Relaxed surfaces of C3V4Au2 (P-3m1)

Miller indices refer to the conventional cell with roughly a = 2.9 Å, c = 13.6 Å. A slab's termination, or an adsorbate's site, needn't be the most stable one. Unless it was free, the lattice is the bulk crystal's, which may come from another functional.

A (0001) slab (2 Au, 3 C and 4 V atoms), relaxed in r2SCAN:
9
Lattice="2.9297 0 0 -1.4648 2.5372 0 0 0 25.9501" pbc="T T F"
Au 1.465 0.846 7.285
V 0 0 9.498
C 0 1.691 10.52
V 1.465 0.846 11.75
C 0 0 12.975
V 0 1.691 14.2
C 1.465 0.846 15.43
V 0 0 16.452
Au 0 1.691 18.665
